Relaxed crystal structures

Sr32NbV7N32 (P1), relaxed in r2SCAN:
{"group": "P1", "cell": {"a": 11.454, "b": 12.568, "c": 11.695, "alpha": 116.6, "beta": 64.14, "gamma": 97.87}, "sites": [["Sr", "1a", 0.0094, 0.3554, 0.8096], ["Sr", "1a", 0.4933, 0.6455, 0.688], ["Sr", "1a", 0.8505, 0.5892, 0.8087], ["Sr", "1a", 0.6592, 0.417, 0.6911], ["Sr", "1a", 0.2314, 0.5076, 0.5939], ["Sr", "1a", 0.2581, 0.5041, 0.9101], ["Sr", "1a", 0.2316, 0.2065, 0.8355], ["Sr", "1a", 0.2713, 0.7974, 0.6699], ["Sr", "1a", 0.7607, 0.8566, 0.5603], ["Sr", "1a", 0.2374, 0.1404, 0.4365], ["Sr", "1a", 0.6016, 0.0827, 0.5574], ["Sr", "1a", 0.4027, 0.918, 0.4411], ["Sr", "1a", 0.9857, 0.0029, 0.3443], ["Sr", "1a", 0.015, 0.9993, 0.6548], ["Sr", "1a", 0.983, 0.7087, 0.5798], ["Sr", "1a", 0.0203, 0.296, 0.4206], ["Sr", "1a", 0.5142, 0.3636, 0.3051], ["Sr", "1a", 0.9897, 0.6479, 0.1923], ["Sr", "1a", 0.3497, 0.5896, 0.307], ["Sr", "1a", 0.1543, 0.4172, 0.1926], ["Sr", "1a", 0.7392, 0.5061, 0.0938], ["Sr", "1a", 0.7701, 0.4994, 0.4028], ["Sr", "1a", 0.7381, 0.2055, 0.3252], ["Sr", "1a", 0.7703, 0.7972, 0.1691], ["Sr", "1a", 0.2622, 0.8585, 0.058], ["Sr", "1a", 0.7425, 0.1464, 0.9404], ["Sr", "1a", 0.0984, 0.0872, 0.0604], ["Sr", "1a", 0.9051, 0.917, 0.9406], ["Sr", "1a", 0.4876, 0.0053, 0.846], ["Sr", "1a", 0.5166, 1.0009, 0.1545], ["Sr", "1a", 0.483, 0.709, 0.0789], ["Sr", "1a", 0.5211, 0.297, 0.9221], ["Nb", "1a", 0.4339, 0.2934, 0.5822], ["V", "1a", 0.0698, 0.7106, 0.9144], ["V", "1a", 0.1832, 0.7947, 0.3347], ["V", "1a", 0.8188, 0.2081, 0.6636], ["V", "1a", 0.9353, 0.2954, 0.0846], ["V", "1a", 0.5685, 0.711, 0.4142], ["V", "1a", 0.6849, 0.7953, 0.835], ["V", "1a", 0.319, 0.2105, 0.1653], ["N", "1a", 0.9753, 0.149, 0.9352], ["N", "1a", 0.5293, 0.8572, 0.5642], ["N", "1a", 0.2507, 0.343, 0.6538], ["N", "1a", 0.2432, 0.6673, 0.8444], ["N", "1a", 0.4568, 0.2879, 0.7347], ["N", "1a", 0.0464, 0.7163, 0.7724], ["N", "1a", 0.0538, 0.3978, 0.03], ["N", "1a", 0.4488, 0.6092, 0.4699], ["N", "1a", 0.7262, 0.6496, 0.6848], ["N", "1a", 0.279, 0.3577, 0.3129], ["N", "1a", 0.0094, 0.8383, 0.405], ["N", "1a", 0.9914, 0.1632, 0.5944], ["N", "1a", 0.2067, 0.789, 0.4763], ["N", "1a", 0.7963, 0.2133, 0.5212], ["N", "1a", 0.8032, 0.8982, 0.7804], ["N", "1a", 0.1999, 0.1079, 0.2211], ["N", "1a", 0.4762, 0.1344, 0.4255], ["N", "1a", 0.0294, 0.8565, 0.0644], ["N", "1a", 0.7631, 0.34, 0.1511], ["N", "1a", 0.7415, 0.6657, 0.345], ["N", "1a", 0.9576, 0.2896, 0.2273], ["N", "1a", 0.5461, 0.7177, 0.2724], ["N", "1a", 0.5658, 0.3985, 0.5199], ["N", "1a", 0.9525, 0.6071, 0.9694], ["N", "1a", 0.2234, 0.6484, 0.1847], ["N", "1a", 0.7792, 0.3552, 0.8121], ["N", "1a", 0.5115, 0.8388, 0.9035], ["N", "1a", 0.4927, 0.167, 0.0954], ["N", "1a", 0.7075, 0.789, 0.9771], ["N", "1a", 0.2956, 0.2152, 0.0236], ["N", "1a", 0.3006, 0.8973, 0.2789], ["N", "1a", 0.7006, 0.106, 0.7203]]}

Sr32ZrV7N32 (P1), relaxed in r2SCAN:
{"group": "P1", "cell": {"a": 11.48, "b": 12.572, "c": 11.786, "alpha": 117.24, "beta": 63.94, "gamma": 97.62}, "sites": [["Sr", "1a", 0.0094, 0.3554, 0.8096], ["Sr", "1a", 0.4953, 0.6408, 0.6898], ["Sr", "1a", 0.8477, 0.5902, 0.8156], ["Sr", "1a", 0.6598, 0.4158, 0.6896], ["Sr", "1a", 0.2275, 0.5087, 0.5989], ["Sr", "1a", 0.2588, 0.4999, 0.9055], ["Sr", "1a", 0.234, 0.2025, 0.8367], ["Sr", "1a", 0.272, 0.7993, 0.6731], ["Sr", "1a", 0.7605, 0.8581, 0.5649], ["Sr", "1a", 0.2356, 0.14, 0.4428], ["Sr", "1a", 0.5992, 0.083, 0.5632], ["Sr", "1a", 0.4013, 0.9181, 0.4396], ["Sr", "1a", 0.9914, 0.0025, 0.3478], ["Sr", "1a", 0.0176, 0.9961, 0.6545], ["Sr", "1a", 0.9823, 0.7049, 0.5815], ["Sr", "1a", 0.0208, 0.2994, 0.424], ["Sr", "1a", 0.5166, 0.3673, 0.3081], ["Sr", "1a", 0.9894, 0.6442, 0.1945], ["Sr", "1a", 0.3503, 0.5884, 0.312], ["Sr", "1a", 0.1549, 0.4174, 0.1909], ["Sr", "1a", 0.739, 0.5061, 0.0982], ["Sr", "1a", 0.7742, 0.4985, 0.4012], ["Sr", "1a", 0.7392, 0.2037, 0.3262], ["Sr", "1a", 0.7686, 0.7997, 0.1735], ["Sr", "1a", 0.2637, 0.8582, 0.056], ["Sr", "1a", 0.7421, 0.1453, 0.9403], ["Sr", "1a", 0.1012, 0.087, 0.066], ["Sr", "1a", 0.906, 0.9185, 0.9412], ["Sr", "1a", 0.4854, 0.0085, 0.8513], ["Sr", "1a", 0.5102, 1.001, 0.1569], ["Sr", "1a", 0.4819, 0.7061, 0.0803], ["Sr", "1a", 0.5209, 0.3008, 0.9258], ["Zr", "1a", 0.4361, 0.2891, 0.5786], ["V", "1a", 0.0669, 0.7143, 0.9204], ["V", "1a", 0.1819, 0.7901, 0.3349], ["V", "1a", 0.8189, 0.2064, 0.6645], ["V", "1a", 0.936, 0.2905, 0.0846], ["V", "1a", 0.569, 0.7146, 0.4171], ["V", "1a", 0.6849, 0.7969, 0.8388], ["V", "1a", 0.3199, 0.2139, 0.1703], ["N", "1a", 0.9749, 0.1392, 0.9395], ["N", "1a", 0.5296, 0.8651, 0.5637], ["N", "1a", 0.244, 0.3449, 0.6525], ["N", "1a", 0.239, 0.6689, 0.8502], ["N", "1a", 0.4534, 0.2881, 0.7449], ["N", "1a", 0.0452, 0.7175, 0.7771], ["N", "1a", 0.0541, 0.391, 0.0271], ["N", "1a", 0.4489, 0.6157, 0.4765], ["N", "1a", 0.7295, 0.6485, 0.6909], ["N", "1a", 0.2775, 0.3646, 0.3152], ["N", "1a", 0.0084, 0.8353, 0.4049], ["N", "1a", 0.9895, 0.1593, 0.5986], ["N", "1a", 0.2038, 0.7897, 0.4794], ["N", "1a", 0.8007, 0.2045, 0.5162], ["N", "1a", 0.8041, 0.8972, 0.7818], ["N", "1a", 0.2013, 0.112, 0.2285], ["N", "1a", 0.4904, 0.1165, 0.4114], ["N", "1a", 0.0248, 0.8633, 0.0709], ["N", "1a", 0.7655, 0.3378, 0.1495], ["N", "1a", 0.7411, 0.6676, 0.3484], ["N", "1a", 0.957, 0.2906, 0.2302], ["N", "1a", 0.5486, 0.7149, 0.2718], ["N", "1a", 0.5782, 0.3978, 0.5134], ["N", "1a", 0.9485, 0.6127, 0.9772], ["N", "1a", 0.2249, 0.6409, 0.1861], ["N", "1a", 0.7784, 0.3571, 0.8107], ["N", "1a", 0.5131, 0.8399, 0.9014], ["N", "1a", 0.4932, 0.169, 0.0999], ["N", "1a", 0.7034, 0.798, 0.9871], ["N", "1a", 0.2973, 0.2119, 0.0263], ["N", "1a", 0.2971, 0.8918, 0.2769], ["N", "1a", 0.7004, 0.1072, 0.7241]]}

Sr32V7MoN32 (P1), relaxed in r2SCAN:
{"group": "P1", "cell": {"a": 11.468, "b": 12.56, "c": 11.745, "alpha": 117.04, "beta": 64, "gamma": 97.68}, "sites": [["Sr", "1a", 0.0094, 0.3554, 0.8096], ["Sr", "1a", 0.4912, 0.644, 0.6912], ["Sr", "1a", 0.8519, 0.5851, 0.8108], ["Sr", "1a", 0.6576, 0.4165, 0.6905], ["Sr", "1a", 0.2322, 0.5057, 0.5959], ["Sr", "1a", 0.2596, 0.5026, 0.9116], ["Sr", "1a", 0.2299, 0.2003, 0.8342], ["Sr", "1a", 0.2697, 0.7973, 0.6723], ["Sr", "1a", 0.7612, 0.8544, 0.5561], ["Sr", "1a", 0.237, 0.135, 0.4367], ["Sr", "1a", 0.605, 0.0779, 0.5568], ["Sr", "1a", 0.4044, 0.9133, 0.4386], ["Sr", "1a", 0.9809, 0.0001, 0.3479], ["Sr", "1a", 0.0146, 0.9965, 0.6529], ["Sr", "1a", 0.9831, 0.7035, 0.5783], ["Sr", "1a", 0.0193, 0.2948, 0.4221], ["Sr", "1a", 0.5136, 0.359, 0.3022], ["Sr", "1a", 0.9885, 0.6448, 0.1956], ["Sr", "1a", 0.3499, 0.5844, 0.3086], ["Sr", "1a", 0.1529, 0.4155, 0.1915], ["Sr", "1a", 0.7371, 0.5048, 0.0973], ["Sr", "1a", 0.7694, 0.4948, 0.4014], ["Sr", "1a", 0.7379, 0.1993, 0.3208], ["Sr", "1a", 0.7699, 0.7977, 0.174], ["Sr", "1a", 0.262, 0.8574, 0.0592], ["Sr", "1a", 0.7424, 0.1411, 0.9446], ["Sr", "1a", 0.0975, 0.083, 0.0624], ["Sr", "1a", 0.9012, 0.9145, 0.9412], ["Sr", "1a", 0.4873, 0.0017, 0.847], ["Sr", "1a", 0.5202, 0.9959, 0.1484], ["Sr", "1a", 0.4838, 0.7034, 0.0776], ["Sr", "1a", 0.5217, 0.2941, 0.9238], ["Mo", "1a", 0.4337, 0.2892, 0.583], ["V", "1a", 0.0697, 0.709, 0.9157], ["V", "1a", 0.1855, 0.7899, 0.3336], ["V", "1a", 0.8172, 0.2097, 0.6674], ["V", "1a", 0.9367, 0.2913, 0.0828], ["V", "1a", 0.5666, 0.7068, 0.4167], ["V", "1a", 0.6858, 0.7875, 0.8315], ["V", "1a", 0.3171, 0.2095, 0.1664], ["N", "1a", 0.979, 0.1427, 0.9335], ["N", "1a", 0.5246, 0.855, 0.5671], ["N", "1a", 0.2582, 0.3373, 0.6502], ["N", "1a", 0.2425, 0.6636, 0.8465], ["N", "1a", 0.455, 0.2873, 0.7307], ["N", "1a", 0.0483, 0.7102, 0.7708], ["N", "1a", 0.0565, 0.3917, 0.0257], ["N", "1a", 0.4465, 0.6058, 0.4731], ["N", "1a", 0.7264, 0.6381, 0.6828], ["N", "1a", 0.2759, 0.3586, 0.3153], ["N", "1a", 0.0134, 0.8354, 0.4037], ["N", "1a", 0.9903, 0.1639, 0.5972], ["N", "1a", 0.2072, 0.786, 0.4766], ["N", "1a", 0.7952, 0.2126, 0.5245], ["N", "1a", 0.8047, 0.8887, 0.7745], ["N", "1a", 0.1995, 0.1072, 0.2229], ["N", "1a", 0.4749, 0.1361, 0.4324], ["N", "1a", 0.0291, 0.8576, 0.0634], ["N", "1a", 0.7653, 0.3377, 0.1495], ["N", "1a", 0.7381, 0.66, 0.3494], ["N", "1a", 0.956, 0.2885, 0.228], ["N", "1a", 0.5474, 0.7099, 0.2718], ["N", "1a", 0.5575, 0.3903, 0.5219], ["N", "1a", 0.9525, 0.6068, 0.973], ["N", "1a", 0.2266, 0.6416, 0.1827], ["N", "1a", 0.7758, 0.3593, 0.8158], ["N", "1a", 0.5129, 0.8347, 0.9015], ["N", "1a", 0.4898, 0.1651, 0.0963], ["N", "1a", 0.7066, 0.7845, 0.975], ["N", "1a", 0.2957, 0.212, 0.0226], ["N", "1a", 0.3036, 0.8921, 0.2776], ["N", "1a", 0.6991, 0.1082, 0.725]]}

Sr32ScV7N32 (P1), relaxed in r2SCAN:
{"group": "P1", "cell": {"a": 11.465, "b": 12.551, "c": 11.795, "alpha": 117.33, "beta": 63.76, "gamma": 97.69}, "sites": [["Sr", "1a", 0.0094, 0.3554, 0.8096], ["Sr", "1a", 0.497, 0.6407, 0.6844], ["Sr", "1a", 0.8484, 0.5907, 0.8178], ["Sr", "1a", 0.6588, 0.4173, 0.6889], ["Sr", "1a", 0.2273, 0.5096, 0.5997], ["Sr", "1a", 0.2568, 0.4962, 0.8987], ["Sr", "1a", 0.2368, 0.206, 0.8349], ["Sr", "1a", 0.2727, 0.8012, 0.6733], ["Sr", "1a", 0.7617, 0.8631, 0.5629], ["Sr", "1a", 0.2398, 0.147, 0.4488], ["Sr", "1a", 0.5937, 0.0911, 0.5685], ["Sr", "1a", 0.4045, 0.9195, 0.4388], ["Sr", "1a", 0.9926, 0.007, 0.3506], ["Sr", "1a", 0.0196, 0.9966, 0.6543], ["Sr", "1a", 0.9818, 0.7055, 0.5827], ["Sr", "1a", 0.021, 0.3016, 0.4241], ["Sr", "1a", 0.5166, 0.3675, 0.3148], ["Sr", "1a", 0.992, 0.6454, 0.1943], ["Sr", "1a", 0.3492, 0.5891, 0.3139], ["Sr", "1a", 0.1559, 0.4176, 0.1882], ["Sr", "1a", 0.744, 0.5073, 0.0984], ["Sr", "1a", 0.7774, 0.4978, 0.4004], ["Sr", "1a", 0.734, 0.2055, 0.3303], ["Sr", "1a", 0.7696, 0.8036, 0.1761], ["Sr", "1a", 0.2638, 0.8604, 0.0578], ["Sr", "1a", 0.742, 0.1466, 0.9403], ["Sr", "1a", 0.1023, 0.0883, 0.0659], ["Sr", "1a", 0.9058, 0.9204, 0.9415], ["Sr", "1a", 0.4864, 0.0096, 0.8531], ["Sr", "1a", 0.5097, 1.0039, 0.1609], ["Sr", "1a", 0.4826, 0.708, 0.0817], ["Sr", "1a", 0.52, 0.304, 0.9285], ["Sc", "1a", 0.4362, 0.2953, 0.5828], ["V", "1a", 0.0685, 0.7169, 0.9209], ["V", "1a", 0.1847, 0.7904, 0.3339], ["V", "1a", 0.8168, 0.2097, 0.6681], ["V", "1a", 0.9355, 0.2906, 0.0845], ["V", "1a", 0.5705, 0.7142, 0.4151], ["V", "1a", 0.6837, 0.7969, 0.8411], ["V", "1a", 0.3211, 0.216, 0.1707], ["N", "1a", 0.9756, 0.1391, 0.9383], ["N", "1a", 0.5312, 0.866, 0.5599], ["N", "1a", 0.2422, 0.3482, 0.6542], ["N", "1a", 0.2414, 0.6718, 0.85], ["N", "1a", 0.448, 0.3088, 0.7621], ["N", "1a", 0.0457, 0.7192, 0.7777], ["N", "1a", 0.0521, 0.3928, 0.0282], ["N", "1a", 0.4494, 0.6168, 0.4761], ["N", "1a", 0.7269, 0.6456, 0.6984], ["N", "1a", 0.2799, 0.3689, 0.3129], ["N", "1a", 0.0115, 0.8365, 0.4028], ["N", "1a", 0.987, 0.1602, 0.6018], ["N", "1a", 0.2045, 0.79, 0.4795], ["N", "1a", 0.7996, 0.2094, 0.5207], ["N", "1a", 0.8033, 0.8958, 0.7797], ["N", "1a", 0.2017, 0.1155, 0.2316], ["N", "1a", 0.4932, 0.1183, 0.4135], ["N", "1a", 0.0261, 0.8666, 0.0705], ["N", "1a", 0.7645, 0.3377, 0.1498], ["N", "1a", 0.7423, 0.668, 0.3494], ["N", "1a", 0.9573, 0.2912, 0.2296], ["N", "1a", 0.5516, 0.7105, 0.2665], ["N", "1a", 0.5813, 0.4026, 0.5142], ["N", "1a", 0.9502, 0.6154, 0.9793], ["N", "1a", 0.2299, 0.6405, 0.1837], ["N", "1a", 0.7761, 0.3609, 0.8164], ["N", "1a", 0.5117, 0.839, 0.9031], ["N", "1a", 0.4943, 0.1704, 0.1007], ["N", "1a", 0.7027, 0.8019, 0.9909], ["N", "1a", 0.2989, 0.2112, 0.0254], ["N", "1a", 0.3011, 0.8908, 0.2754], ["N", "1a", 0.6967, 0.1108, 0.7272]]}

Sr32HfV7N32 (P1), relaxed in r2SCAN:
{"group": "P1", "cell": {"a": 11.477, "b": 12.564, "c": 11.781, "alpha": 117.21, "beta": 63.93, "gamma": 97.64}, "sites": [["Sr", "1a", 0.0094, 0.3554, 0.8096], ["Sr", "1a", 0.4944, 0.6404, 0.6905], ["Sr", "1a", 0.8472, 0.5896, 0.8157], ["Sr", "1a", 0.6591, 0.4153, 0.6898], ["Sr", "1a", 0.2279, 0.5079, 0.5994], ["Sr", "1a", 0.259, 0.4994, 0.9056], ["Sr", "1a", 0.2336, 0.2024, 0.836], ["Sr", "1a", 0.2713, 0.7989, 0.6734], ["Sr", "1a", 0.76, 0.8578, 0.5651], ["Sr", "1a", 0.2358, 0.1405, 0.4432], ["Sr", "1a", 0.5988, 0.0829, 0.5633], ["Sr", "1a", 0.4007, 0.9181, 0.4402], ["Sr", "1a", 0.9912, 0.0024, 0.3481], ["Sr", "1a", 0.0171, 0.9958, 0.6548], ["Sr", "1a", 0.9817, 0.7044, 0.5816], ["Sr", "1a", 0.0202, 0.2991, 0.4241], ["Sr", "1a", 0.5154, 0.366, 0.3087], ["Sr", "1a", 0.989, 0.6437, 0.1946], ["Sr", "1a", 0.3497, 0.5878, 0.3123], ["Sr", "1a", 0.1541, 0.4171, 0.1912], ["Sr", "1a", 0.7383, 0.5053, 0.0984], ["Sr", "1a", 0.7725, 0.4981, 0.4018], ["Sr", "1a", 0.7381, 0.2035, 0.3267], ["Sr", "1a", 0.7682, 0.7989, 0.1737], ["Sr", "1a", 0.263, 0.8579, 0.0565], ["Sr", "1a", 0.7414, 0.145, 0.9405], ["Sr", "1a", 0.1006, 0.0866, 0.0657], ["Sr", "1a", 0.9053, 0.9181, 0.9415], ["Sr", "1a", 0.4848, 0.008, 0.8514], ["Sr", "1a", 0.5097, 1.0008, 0.1575], ["Sr", "1a", 0.4813, 0.7057, 0.0807], ["Sr", "1a", 0.5202, 0.3003, 0.9254], ["Hf", "1a", 0.4359, 0.2891, 0.5794], ["V", "1a", 0.0663, 0.7138, 0.9206], ["V", "1a", 0.1815, 0.7899, 0.3353], ["V", "1a", 0.8185, 0.2061, 0.6647], ["V", "1a", 0.9352, 0.2902, 0.085], ["V", "1a", 0.5684, 0.7142, 0.4174], ["V", "1a", 0.6843, 0.7964, 0.8391], ["V", "1a", 0.3192, 0.2134, 0.1703], ["N", "1a", 0.9743, 0.1389, 0.9397], ["N", "1a", 0.529, 0.8647, 0.564], ["N", "1a", 0.2455, 0.3441, 0.6532], ["N", "1a", 0.2384, 0.6685, 0.8506], ["N", "1a", 0.4536, 0.2874, 0.7435], ["N", "1a", 0.0447, 0.7171, 0.7773], ["N", "1a", 0.0533, 0.3909, 0.0275], ["N", "1a", 0.4486, 0.615, 0.4768], ["N", "1a", 0.7287, 0.648, 0.6911], ["N", "1a", 0.2767, 0.3639, 0.3156], ["N", "1a", 0.008, 0.835, 0.4053], ["N", "1a", 0.9893, 0.1593, 0.599], ["N", "1a", 0.2033, 0.7893, 0.4797], ["N", "1a", 0.8005, 0.2042, 0.5163], ["N", "1a", 0.8035, 0.8968, 0.782], ["N", "1a", 0.2007, 0.1114, 0.2283], ["N", "1a", 0.4882, 0.1186, 0.4136], ["N", "1a", 0.0239, 0.8628, 0.0714], ["N", "1a", 0.7645, 0.3372, 0.1503], ["N", "1a", 0.7407, 0.6673, 0.3485], ["N", "1a", 0.9563, 0.2902, 0.2304], ["N", "1a", 0.5478, 0.7147, 0.2723], ["N", "1a", 0.5759, 0.397, 0.5149], ["N", "1a", 0.9479, 0.6121, 0.9773], ["N", "1a", 0.2245, 0.6406, 0.1864], ["N", "1a", 0.7779, 0.3567, 0.8112], ["N", "1a", 0.5125, 0.8395, 0.9019], ["N", "1a", 0.4925, 0.1683, 0.0999], ["N", "1a", 0.7029, 0.7974, 0.9873], ["N", "1a", 0.2966, 0.2119, 0.0264], ["N", "1a", 0.2968, 0.8916, 0.2773], ["N", "1a", 0.7, 0.1067, 0.724]]}

Sr32TiV7N32 (P1), relaxed in r2SCAN:
{"group": "P1", "cell": {"a": 11.446, "b": 12.534, "c": 11.743, "alpha": 117.09, "beta": 63.86, "gamma": 97.68}, "sites": [["Sr", "1a", 0.0094, 0.3554, 0.8096], ["Sr", "1a", 0.4918, 0.6386, 0.6923], ["Sr", "1a", 0.8448, 0.5858, 0.8149], ["Sr", "1a", 0.6541, 0.4124, 0.6901], ["Sr", "1a", 0.2307, 0.5036, 0.6006], ["Sr", "1a", 0.2642, 0.4937, 0.9014], ["Sr", "1a", 0.2328, 0.2022, 0.8311], ["Sr", "1a", 0.2694, 0.7963, 0.6739], ["Sr", "1a", 0.7589, 0.8565, 0.5649], ["Sr", "1a", 0.239, 0.1438, 0.4459], ["Sr", "1a", 0.5955, 0.0841, 0.5634], ["Sr", "1a", 0.3998, 0.9163, 0.4413], ["Sr", "1a", 0.9918, 0.0015, 0.3489], ["Sr", "1a", 0.0164, 0.9943, 0.6552], ["Sr", "1a", 0.9803, 0.7021, 0.5814], ["Sr", "1a", 0.0186, 0.2968, 0.4239], ["Sr", "1a", 0.5111, 0.3595, 0.3123], ["Sr", "1a", 0.9897, 0.6409, 0.1927], ["Sr", "1a", 0.3479, 0.5843, 0.3133], ["Sr", "1a", 0.1522, 0.415, 0.1912], ["Sr", "1a", 0.7352, 0.5018, 0.0993], ["Sr", "1a", 0.7675, 0.4963, 0.4036], ["Sr", "1a", 0.7314, 0.2034, 0.3303], ["Sr", "1a", 0.7675, 0.7955, 0.1743], ["Sr", "1a", 0.2609, 0.8554, 0.0575], ["Sr", "1a", 0.7397, 0.143, 0.9405], ["Sr", "1a", 0.0993, 0.0847, 0.064], ["Sr", "1a", 0.9033, 0.9158, 0.9426], ["Sr", "1a", 0.483, 0.0052, 0.8506], ["Sr", "1a", 0.508, 0.9984, 0.1586], ["Sr", "1a", 0.4799, 0.7029, 0.0812], ["Sr", "1a", 0.5182, 0.2978, 0.9241], ["Ti", "1a", 0.4352, 0.2885, 0.5824], ["V", "1a", 0.0643, 0.7104, 0.9206], ["V", "1a", 0.181, 0.7881, 0.336], ["V", "1a", 0.8172, 0.2046, 0.6654], ["V", "1a", 0.9329, 0.2882, 0.0859], ["V", "1a", 0.5671, 0.7115, 0.4178], ["V", "1a", 0.6826, 0.7941, 0.8394], ["V", "1a", 0.3175, 0.2103, 0.1695], ["N", "1a", 0.9726, 0.1373, 0.9396], ["N", "1a", 0.5272, 0.8623, 0.5641], ["N", "1a", 0.2534, 0.3389, 0.655], ["N", "1a", 0.2369, 0.6647, 0.8511], ["N", "1a", 0.4539, 0.2862, 0.737], ["N", "1a", 0.0433, 0.7144, 0.7771], ["N", "1a", 0.0509, 0.3896, 0.0281], ["N", "1a", 0.448, 0.6113, 0.4773], ["N", "1a", 0.7266, 0.6455, 0.6907], ["N", "1a", 0.2745, 0.3599, 0.3176], ["N", "1a", 0.0073, 0.8332, 0.4056], ["N", "1a", 0.989, 0.159, 0.5997], ["N", "1a", 0.2026, 0.7875, 0.4808], ["N", "1a", 0.7989, 0.2033, 0.5171], ["N", "1a", 0.802, 0.8947, 0.7821], ["N", "1a", 0.1996, 0.1078, 0.2266], ["N", "1a", 0.4824, 0.1284, 0.4228], ["N", "1a", 0.0215, 0.8593, 0.072], ["N", "1a", 0.7606, 0.3344, 0.1535], ["N", "1a", 0.7402, 0.6654, 0.3482], ["N", "1a", 0.9542, 0.2879, 0.231], ["N", "1a", 0.5458, 0.712, 0.2728], ["N", "1a", 0.5654, 0.3932, 0.5215], ["N", "1a", 0.9451, 0.6087, 0.9769], ["N", "1a", 0.2241, 0.6388, 0.1873], ["N", "1a", 0.7756, 0.3545, 0.8133], ["N", "1a", 0.5104, 0.8374, 0.9031], ["N", "1a", 0.4908, 0.1649, 0.0996], ["N", "1a", 0.7015, 0.7947, 0.9875], ["N", "1a", 0.2953, 0.2108, 0.0255], ["N", "1a", 0.2971, 0.8903, 0.2781], ["N", "1a", 0.6981, 0.1045, 0.7237]]}

Sr32TaV7N32 (P1), relaxed in r2SCAN:
{"group": "P1", "cell": {"a": 11.456, "b": 12.566, "c": 11.696, "alpha": 116.6, "beta": 64.14, "gamma": 97.88}, "sites": [["Sr", "1a", 0.0094, 0.3554, 0.8096], ["Sr", "1a", 0.4929, 0.6455, 0.6884], ["Sr", "1a", 0.8503, 0.5892, 0.8089], ["Sr", "1a", 0.6591, 0.417, 0.6913], ["Sr", "1a", 0.2313, 0.5075, 0.5941], ["Sr", "1a", 0.2574, 0.5045, 0.9109], ["Sr", "1a", 0.2312, 0.2064, 0.8358], ["Sr", "1a", 0.2709, 0.7974, 0.6701], ["Sr", "1a", 0.7604, 0.8564, 0.5605], ["Sr", "1a", 0.237, 0.1402, 0.4365], ["Sr", "1a", 0.6016, 0.0824, 0.5574], ["Sr", "1a", 0.4023, 0.9181, 0.4414], ["Sr", "1a", 0.9853, 0.0029, 0.3445], ["Sr", "1a", 0.0145, 0.9993, 0.6551], ["Sr", "1a", 0.9827, 0.7086, 0.58], ["Sr", "1a", 0.02, 0.296, 0.4207], ["Sr", "1a", 0.5138, 0.3635, 0.305], ["Sr", "1a", 0.9892, 0.6479, 0.1926], ["Sr", "1a", 0.3494, 0.5896, 0.3072], ["Sr", "1a", 0.1538, 0.4173, 0.1929], ["Sr", "1a", 0.7389, 0.506, 0.0938], ["Sr", "1a", 0.7692, 0.4993, 0.4031], ["Sr", "1a", 0.738, 0.2053, 0.3252], ["Sr", "1a", 0.77, 0.7971, 0.1692], ["Sr", "1a", 0.2619, 0.8586, 0.0583], ["Sr", "1a", 0.7421, 0.1464, 0.9406], ["Sr", "1a", 0.098, 0.0872, 0.0605], ["Sr", "1a", 0.9048, 0.917, 0.9408], ["Sr", "1a", 0.4874, 0.0052, 0.8462], ["Sr", "1a", 0.5163, 1.0011, 0.155], ["Sr", "1a", 0.4827, 0.709, 0.0792], ["Sr", "1a", 0.5205, 0.2969, 0.9219], ["Ta", "1a", 0.4336, 0.2933, 0.5824], ["V", "1a", 0.0695, 0.7107, 0.9146], ["V", "1a", 0.1828, 0.7947, 0.335], ["V", "1a", 0.8186, 0.208, 0.6638], ["V", "1a", 0.9349, 0.2954, 0.0848], ["V", "1a", 0.5681, 0.711, 0.4145], ["V", "1a", 0.6845, 0.7952, 0.8353], ["V", "1a", 0.3186, 0.2104, 0.1655], ["N", "1a", 0.9749, 0.149, 0.9354], ["N", "1a", 0.529, 0.8572, 0.5645], ["N", "1a", 0.2508, 0.3431, 0.6542], ["N", "1a", 0.2429, 0.6675, 0.8447], ["N", "1a", 0.4566, 0.2872, 0.7344], ["N", "1a", 0.046, 0.7163, 0.7727], ["N", "1a", 0.0534, 0.3978, 0.0303], ["N", "1a", 0.4484, 0.6092, 0.47], ["N", "1a", 0.7257, 0.6495, 0.685], ["N", "1a", 0.2786, 0.3576, 0.3131], ["N", "1a", 0.0091, 0.8383, 0.4053], ["N", "1a", 0.9912, 0.1632, 0.5945], ["N", "1a", 0.2063, 0.7889, 0.4766], ["N", "1a", 0.7961, 0.2132, 0.5213], ["N", "1a", 0.8028, 0.8982, 0.7807], ["N", "1a", 0.1995, 0.1078, 0.2212], ["N", "1a", 0.4755, 0.1346, 0.4257], ["N", "1a", 0.0291, 0.8564, 0.0647], ["N", "1a", 0.7627, 0.34, 0.1514], ["N", "1a", 0.7411, 0.6657, 0.3452], ["N", "1a", 0.9572, 0.2896, 0.2275], ["N", "1a", 0.5457, 0.7179, 0.2727], ["N", "1a", 0.5648, 0.3983, 0.5204], ["N", "1a", 0.9523, 0.607, 0.9696], ["N", "1a", 0.2229, 0.6484, 0.185], ["N", "1a", 0.7791, 0.3552, 0.8122], ["N", "1a", 0.5112, 0.8387, 0.9038], ["N", "1a", 0.4923, 0.1669, 0.0955], ["N", "1a", 0.7072, 0.7889, 0.9772], ["N", "1a", 0.2951, 0.2152, 0.0239], ["N", "1a", 0.3002, 0.8973, 0.2792], ["N", "1a", 0.7006, 0.1058, 0.7203]]}
